Relaxed structures from a DFT study of these cases:
- a Si dangling bond (backed by two Ge and one O) with added Cl near the interface of HfO2/SiO2 on Si0.75Ge0.25(001) strained to Si
- a Si dangling bond (backed by two Ge and one O) near the interface of HfO2/SiO2 on Si0.75Ge0.25(001) strained to Si

They can include metastable forms and reference structures, such as a clean host or a free molecule. Learned potentials proposed many of the starting structures, and made any amorphous part.

A periodic cell (ClGe22H3Hf33O130Si100), relaxed in r2SCAN:
289
Lattice="10.8885 0 0 0 10.8885 0 1.0626 -0.3853 38.1647" pbc="T T T"
O 2.85 2.763 0.074
O 8.298 8.138 0.127
Si 4.048 3.867 0.224
Si 9.466 9.269 0.205
Si 1.596 1.753 0.31
Si 1.93 6.994 0.321
Si 4.035 9.306 0.289
Si 7.209 6.968 0.394
Si 7.519 1.821 0.49
Si 9.159 3.58 0.497
Ge 2.833 0.051 1.504
Si 0.211 8.12 1.516
Si 8.504 0.049 1.634
Si 5.678 2.774 1.601
Ge 5.584 8.143 1.635
Ge 8.302 5.387 1.741
Si 3.051 5.478 1.657
Ge 0.073 2.738 1.768
Si 4.294 1.364 2.922
Ge 1.55 4.187 3.016
Si 9.79 6.783 2.984
Si 1.524 9.509 2.951
Ge 7.007 9.604 2.962
Si 6.912 4.084 3.135
Si 4.32 6.786 3.118
Si 9.763 1.28 3.174
Si 5.605 0.032 4.367
Ge 2.931 2.713 4.359
Si 8.343 2.704 4.425
Si 0.194 5.496 4.442
Si 2.905 8.192 4.368
Ge 8.384 8.155 4.356
Si 5.644 5.457 4.518
Si 0.261 10.829 4.46
Si 6.971 1.357 5.749
Si 1.584 1.351 5.804
Si 4.253 4.088 5.786
Si 9.727 4.085 5.784
Si 1.561 6.845 5.756
Si 7.029 6.821 5.828
Si 4.279 9.54 5.766
Si 9.739 9.511 5.771
Ge 8.354 -0.005 7.134
Ge 5.609 2.705 7.146
Si 2.961 0.031 7.168
Si 0.205 2.721 7.159
Ge 2.902 5.471 7.16
Si 8.402 5.464 7.173
Ge 11.063 8.138 7.17
Si 5.648 8.187 7.168
Si 9.731 1.362 8.527
Si 1.538 4.095 8.548
Ge 6.993 4.111 8.542
Si 4.309 6.81 8.546
Ge 1.563 9.557 8.543
Si 4.288 1.361 8.588
Si 9.718 6.79 8.6
Si 7.005 9.528 8.56
Si 5.687 0.02 9.934
Si 11.032 -0.006 9.912
Si 2.944 2.785 9.902
Si 5.627 5.46 9.946
Si 8.355 8.176 9.944
Ge 8.354 2.692 9.951
Si 11.09 5.438 9.95
Ge 2.956 8.165 9.957
Si 1.548 1.388 11.135
Si 9.697 4.105 11.288
Si 1.556 6.797 11.329
Si 6.98 6.821 11.291
Si 4.368 9.553 11.289
Si 6.997 1.335 11.398
Si 4.304 4.105 11.359
Si 9.691 9.536 11.354
Ge 2.953 0.098 12.511
Ge 11.052 2.651 12.55
Si 2.971 5.525 12.707
Ge 8.328 5.466 12.698
Si 11.091 8.172 12.684
Si 8.332 -0.032 12.801
Si 5.656 2.723 12.765
Ge 5.676 8.182 12.751
Ge 1.558 4.064 13.889
Si 1.64 9.588 13.88
Si 4.282 1.323 14.08
Si 9.763 1.31 14.071
Si 9.739 6.84 14.082
Si 6.978 4.093 14.168
Si 4.231 6.903 14.19
Ge 7.029 9.515 14.353
Si 2.637 2.495 15.236
Si 10.914 5.204 15.238
Si 0.541 0.169 15.305
Si 8.707 2.959 15.328
Si 3.252 8.761 15.359
Si 5.049 10.409 15.405
Si 5.833 5.751 15.453
Si 8.249 7.825 15.63
O 1.565 1.368 15.747
O 9.812 4.093 15.804
O 7.059 6.741 15.891
H 0.796 5.814 16.342
O 3.067 3.298 16.58
O 8.175 2.184 16.667
O 11.183 10.238 16.712
H 5.288 -0.046 16.812
O 2.469 8.643 16.83
O 5.106 5.408 16.873
O 8.896 8.067 17.126
Si 1.27 9.357 17.687
O 6.481 3.557 18.041
Si 2.596 3.372 18.126
Si 7.859 2.715 18.164
O 1.071 3.968 18.236
O 10.031 5.901 18.162
Si 5.314 4.652 18.278
Si 9.784 7.49 18.365
O 11.216 8.241 18.384
O 2.686 1.893 18.744
O 9.23 3.458 18.657
O 3.83 4.211 18.797
Si 10.505 4.482 18.812
O 1.955 10.259 18.843
O 7.44 1.505 19.127
O 5.948 5.578 19.448
Si 2.064 0.752 19.687
O 9.002 7.734 19.794
O 0.564 1.277 20.05
O 6.664 10.074 20.142
Si 7.528 0.55 20.414
O 10.732 4.732 20.382
O 9.125 0.261 20.596
O 2.926 0.567 21.037
Si 6.39 5.192 20.961
Si 10.387 1.035 21.215
O 7.834 4.534 21.23
Si 9.199 7.993 21.387
Hf 6 8.802 21.474
O 5.287 4.159 21.592
O 6.387 6.664 21.665
O 10.37 8.956 21.741
O 7.074 1.215 21.806
O 3.253 5.758 21.819
Hf 9.718 4.465 21.989
O 4.147 8.232 22.032
O 10.029 2.419 22.059
O 9.326 6.582 22.24
O 7.86 8.575 22.215
O 2.856 3.141 22.321
Si 3.891 4.366 22.347
O 1.55 7.697 22.308
O 11.04 0.281 22.496
Si 3.014 7.186 22.525
O 5.392 10.28 22.736
Hf 3.151 1.034 22.946
O 11.294 4.815 23.302
Hf 0.694 9.235 23.281
O 2.585 9.955 23.448
Hf 7.584 6.64 23.491
Hf 6.58 0.851 23.696
O 4.905 1.96 23.741
O 1.592 1.814 23.888
O 3.842 4.602 24.005
O 6.472 5.011 23.973
Hf 10.436 1.54 24.118
O 8.861 4.866 24.107
O 8.41 1.983 24.163
O 3.348 7.21 24.2
O 5.88 7.619 24.193
Hf 1.847 3.829 24.328
Hf 4.439 9.196 24.285
O 11.463 7.831 24.816
Hf 10.431 6.035 24.889
O 8.732 7.456 24.944
O 10.638 10.602 24.892
Hf 5.041 5.926 25.138
O 6.22 10.149 25.052
O 3.717 0.339 25.213
Hf 7.503 3.609 25.167
O 11.002 3.075 25.414
O 1.382 5.482 25.62
O 6.583 1.674 25.703
Hf 4.544 2.201 25.877
O 2.719 3.012 26.053
O 5.588 4.015 26.085
Hf 2.156 7.319 26.164
O 3.717 8.773 26.186
O 6.701 6.276 26.476
O 3.761 6.027 26.661
O 8.603 9.773 26.678
O 9.793 5.999 26.763
Hf 6.817 -0.244 26.918
Hf 8.299 7.59 26.94
Hf 10.522 10.42 26.946
O 1.458 0.777 27.005
O 1.284 9.122 27.024
O 7.999 3.762 27.058
Hf 3.022 10.475 27.061
O 9.927 1.454 27.187
Hf 0.943 2.717 27.312
O 4.694 0.89 27.508
O 6.498 8.817 27.719
Hf 6.512 4.92 28.046
O 1.943 6.904 28.223
O 9.977 7.952 28.172
O 7.269 1.136 28.348
O 10.394 3.917 28.352
Hf 8.88 2.5 28.529
O 2.246 3.796 28.471
O 4.908 3.67 28.609
Hf 3.382 5.477 28.644
O 8.027 6.177 28.7
Hf 9.96 5.86 28.904
O 5.227 6.392 29.002
O 2.779 9.717 29.022
O 10.625 10.338 29.03
Hf 0.839 8.516 29.133
Hf 5.601 1.883 29.36
O 0.933 1.871 29.497
O 7.303 3.475 29.554
Hf 5.768 8.33 29.554
O 5.412 10.484 29.816
O 3.734 1.507 30.051
O 11.071 6.946 30.269
O 9.287 1.891 30.423
Hf 2.365 2.974 30.35
O 2.909 5.123 30.531
O 7.385 8.206 30.529
Hf 10.907 0.498 30.736
Hf 3.609 10.359 30.678
O 9.541 4.68 30.877
O 0.931 9.369 31.041
O 4.41 8.474 31.059
O 5.854 2.515 31.39
Hf 7.933 3.255 31.543
O 1.954 0.862 31.753
O 1.059 3.698 31.794
Si 10.582 4.517 32.093
Si 7.714 8.411 32.098
O 3.504 3.389 32.218
O 7.073 4.941 32.215
Hf 11.169 7.88 32.298
O 9.886 0.099 32.425
O 2.397 7.226 32.425
O 9.177 7.852 32.361
O 7.466 9.96 32.467
Hf 2.518 5.196 32.605
Si 4.835 2.613 32.665
O 7.811 1.715 32.771
O 11.239 5.824 32.765
O 6.504 7.598 32.916
O 3.216 9.846 32.865
O 4.268 1.129 33.04
Si 8.413 0.257 33.069
Si 2.755 0.487 33.143
O 4.722 5.954 33.094
Hf 4.053 7.962 33.145
O 9.759 3.6 33.191
Si 6.373 5.944 33.237
O 5.437 3.343 33.995
O 11.197 8.724 34.094
O 1.923 0.797 34.455
O 2.425 5.175 34.568
O 7.183 5.832 34.65
O 8.275 0.086 34.693
Si 9.988 3.455 34.852
O 3.397 7.579 34.989
O 11.513 2.906 35.196
O 8.796 2.534 35.389
O 9.652 4.935 35.393
O 9.244 7.48 35.395
O 3.492 2.552 35.477
Si 5.118 2.822 35.524
Si 10.749 8.135 35.52
Si 1.957 1.981 35.571
Si 8.487 6.062 35.602
Si 2.415 6.417 35.601
Si 7.822 1.266 35.7
O 6.217 1.612 35.658
O 11.799 6.959 35.879
Cl 5.968 9.455 36.659
O 5.432 3.812 36.786
O 10.815 9.201 36.777
O 1.848 1.288 37.032
O 2.801 5.821 37.072
O 7.881 5.954 37.106
O 8.174 0.812 37.197
H 10.71 3.631 37.34
O 3.942 7.865 38.044

A periodic cell (ClGe22H3Hf33O130Si100), relaxed in HSE06:
289
Lattice="10.8885 0 0 0 10.8885 0 1.0626 -0.3853 38.1647" pbc="T T T"
O 2.85 2.752 0.101
Si 4.046 3.854 0.239
O 8.3 8.133 0.154
Si 9.468 9.26 0.219
Si 1.597 1.743 0.324
Si 1.93 6.995 0.329
Si 4.027 9.308 0.308
Si 7.209 6.966 0.406
Si 7.513 1.813 0.509
Si 9.147 3.567 0.519
Ge 2.829 0.048 1.528
Si 0.21 8.113 1.529
Si 8.503 0.041 1.643
Si 5.674 2.767 1.62
Ge 5.581 8.139 1.645
Si 3.048 5.473 1.66
Ge 0.068 2.729 1.778
Ge 8.297 5.381 1.756
Si 4.293 1.359 2.938
Ge 1.546 4.184 3.019
Si 9.79 6.776 2.992
Si 1.518 9.502 2.965
Ge 7.004 9.6 2.97
Si 6.906 4.078 3.147
Si 4.316 6.777 3.125
Si 9.759 1.27 3.183
Si 5.603 0.026 4.376
Ge 2.926 2.71 4.364
Si 8.341 2.699 4.429
Si 0.19 5.489 4.447
Ge 8.382 8.149 4.36
Si 2.903 8.186 4.373
Si 5.639 5.453 4.526
Si 0.257 10.822 4.47
Si 1.58 1.347 5.808
Si 6.968 1.353 5.75
Si 4.249 4.084 5.79
Si 9.724 4.079 5.786
Si 1.558 6.84 5.756
Si 7.026 6.816 5.832
Si 4.276 9.534 5.77
Si 9.735 9.505 5.774
Ge 8.351 -0.008 7.133
Ge 5.606 2.7 7.146
Si 2.959 0.027 7.167
Si 0.202 2.717 7.159
Ge 2.898 5.467 7.16
Si 8.4 5.459 7.172
Ge 11.06 8.132 7.17
Si 5.646 8.183 7.168
Si 9.73 1.358 8.524
Si 1.534 4.091 8.546
Ge 6.99 4.107 8.54
Si 4.308 6.807 8.543
Ge 1.561 9.554 8.541
Si 4.285 1.356 8.587
Si 9.715 6.784 8.599
Si 7.002 9.524 8.558
Si 5.685 0.016 9.929
Si 11.028 -0.01 9.905
Ge 8.352 2.687 9.947
Si 2.941 2.783 9.895
Si 11.089 5.434 9.945
Si 5.623 5.457 9.939
Si 8.353 8.172 9.937
Ge 2.955 8.163 9.953
Si 1.544 1.385 11.122
Si 9.695 4.103 11.279
Si 1.554 6.794 11.322
Si 6.975 6.819 11.277
Si 9.688 9.532 11.344
Si 4.368 9.55 11.282
Si 6.993 1.33 11.393
Si 4.301 4.103 11.35
Ge 2.952 0.098 12.498
Ge 11.049 2.645 12.537
Si 2.974 5.527 12.695
Ge 8.325 5.467 12.682
Ge 5.678 8.179 12.741
Si 11.088 8.169 12.671
Si 8.33 -0.037 12.789
Si 5.652 2.721 12.752
Ge 1.558 4.064 13.87
Si 1.639 9.584 13.863
Si 4.28 1.321 14.066
Si 9.759 1.305 14.057
Si 6.974 4.093 14.147
Si 9.733 6.841 14.065
Si 4.233 6.902 14.18
Ge 7.03 9.51 14.339
Si 2.634 2.494 15.22
Si 10.905 5.199 15.212
Si 0.542 0.167 15.284
Si 8.698 2.957 15.306
Si 3.254 8.762 15.337
Si 5.839 5.749 15.44
Si 5.048 10.406 15.382
Si 8.249 7.822 15.62
O 1.561 1.367 15.715
O 9.801 4.092 15.767
O 7.062 6.739 15.872
H 0.775 5.803 16.326
O 8.165 2.192 16.648
O 3.053 3.291 16.568
O 11.192 10.242 16.692
H 5.286 -0.055 16.79
O 2.477 8.652 16.811
O 5.123 5.396 16.861
O 8.899 8.062 17.113
Si 1.28 9.364 17.666
O 6.475 3.542 18.046
Si 7.862 2.715 18.148
Si 2.589 3.377 18.111
O 1.071 3.981 18.228
O 10.045 5.912 18.161
Si 5.316 4.644 18.268
Si 9.794 7.499 18.353
O 11.223 8.252 18.36
O 9.227 3.474 18.625
O 2.668 1.903 18.738
O 3.828 4.211 18.774
Si 10.504 4.488 18.8
O 1.962 10.266 18.823
O 7.467 1.501 19.112
O 5.944 5.566 19.441
Si 2.058 0.754 19.674
O 9.023 7.75 19.784
O 11.443 1.259 20.043
O 6.661 10.081 20.129
Si 7.528 0.551 20.404
O 10.715 4.716 20.372
O 9.119 0.258 20.605
O 2.92 0.58 21.021
Si 6.38 5.192 20.958
Si 10.384 1.03 21.213
O 7.819 4.537 21.24
Si 9.199 7.989 21.381
Hf 5.996 8.801 21.453
O 5.273 4.17 21.591
O 6.374 6.664 21.655
O 7.064 1.216 21.791
O 3.244 5.77 21.827
O 10.358 8.948 21.771
Hf 9.708 4.464 21.984
O 4.151 8.237 22.032
O 10.03 2.414 22.054
O 9.316 6.576 22.225
O 7.851 8.561 22.194
O 2.851 3.157 22.327
O 1.557 7.715 22.309
Si 3.883 4.38 22.351
O 11.038 0.282 22.494
Si 3.017 7.2 22.528
O 5.415 10.264 22.735
Hf 3.135 1.044 22.93
O 11.274 4.81 23.305
Hf 0.699 9.244 23.288
O 2.595 9.968 23.441
Hf 7.576 6.641 23.481
Hf 6.578 0.854 23.682
O 4.89 1.943 23.73
O 1.584 1.827 23.875
O 3.838 4.611 24.005
O 6.468 5.017 23.982
Hf 10.436 1.551 24.109
O 8.852 4.872 24.102
O 8.405 1.991 24.159
O 3.349 7.222 24.2
O 5.879 7.616 24.199
Hf 1.842 3.838 24.331
Hf 4.444 9.203 24.285
O 11.46 7.838 24.818
Hf 10.423 6.041 24.884
O 8.726 7.447 24.937
O 10.642 10.62 24.893
Hf 5.041 5.926 25.146
O 6.219 10.163 25.053
O 3.712 0.338 25.225
Hf 7.496 3.615 25.172
O 11.006 3.071 25.415
O 1.375 5.493 25.609
O 6.574 1.686 25.683
Hf 4.537 2.195 25.863
O 2.714 3.014 26.046
O 5.583 4.016 26.088
Hf 2.155 7.325 26.166
O 3.709 8.781 26.183
O 6.697 6.277 26.485
O 3.754 6.036 26.663
O 8.61 9.775 26.677
O 9.789 6.007 26.761
Hf 6.826 -0.239 26.915
Hf 8.302 7.588 26.939
Hf 10.529 10.434 26.947
O 1.461 0.779 27.015
O 1.284 9.129 27.03
O 7.987 3.763 27.065
Hf 3.023 10.477 27.07
O 9.934 1.463 27.2
Hf 0.942 2.718 27.317
O 4.695 0.905 27.505
O 6.509 8.83 27.725
Hf 6.514 4.928 28.054
O 1.941 6.907 28.221
O 9.979 7.944 28.175
O 7.264 1.148 28.339
O 10.391 3.923 28.353
Hf 8.877 2.508 28.533
O 2.248 3.795 28.473
O 4.913 3.689 28.628
Hf 3.382 5.479 28.646
O 8.029 6.183 28.699
Hf 9.963 5.868 28.902
O 5.221 6.406 29.002
O 2.78 9.718 29.032
O 10.628 10.336 29.027
Hf 0.837 8.519 29.133
Hf 5.6 1.89 29.36
O 0.932 1.877 29.512
O 7.304 3.475 29.563
Hf 5.774 8.342 29.558
O 5.409 10.489 29.807
O 3.738 1.513 30.056
O 11.069 6.949 30.268
O 9.278 1.884 30.42
Hf 2.367 2.98 30.354
O 2.9 5.119 30.529
O 7.387 8.225 30.54
Hf 10.903 0.496 30.736
Hf 3.615 10.369 30.684
O 9.551 4.663 30.9
O 0.915 9.367 31.041
O 4.424 8.492 31.069
O 5.862 2.507 31.401
Hf 7.937 3.253 31.551
O 1.957 0.853 31.756
O 1.073 3.698 31.808
Si 10.595 4.509 32.111
Si 7.724 8.419 32.105
O 3.518 3.399 32.211
O 7.08 4.935 32.236
Hf 11.172 7.878 32.302
O 9.892 0.106 32.428
O 2.41 7.229 32.428
O 9.184 7.858 32.359
O 7.479 9.962 32.486
Hf 2.528 5.201 32.608
Si 4.837 2.613 32.668
O 7.827 1.718 32.781
O 11.254 5.823 32.761
O 6.521 7.599 32.921
O 3.224 9.851 32.867
O 4.261 1.134 33.037
Si 8.426 0.261 33.081
Si 2.755 0.487 33.147
O 4.741 5.967 33.103
Hf 4.062 7.966 33.149
O 9.788 3.599 33.219
Si 6.389 5.95 33.248
O 5.428 3.334 34.005
O 11.194 8.714 34.103
O 1.927 0.8 34.458
O 2.438 5.189 34.57
O 8.29 0.091 34.703
O 7.197 5.841 34.66
Si 10.007 3.451 34.877
O 3.41 7.588 34.992
O 11.528 2.902 35.228
O 8.819 2.524 35.406
O 9.654 4.925 35.417
O 9.26 7.469 35.413
O 3.502 2.533 35.495
Si 5.124 2.808 35.534
Si 10.759 8.13 35.532
Si 1.967 1.968 35.588
Si 8.496 6.059 35.618
Si 2.431 6.426 35.604
Si 7.836 1.266 35.71
O 6.234 1.613 35.657
O 11.818 6.965 35.886
Cl 5.943 9.472 36.683
O 5.433 3.788 36.804
O 10.819 9.188 36.794
O 1.863 1.267 37.043
O 2.815 5.833 37.075
O 7.885 5.958 37.117
O 8.171 0.819 37.212
H 10.69 3.613 37.359
O 3.93 7.874 38.069
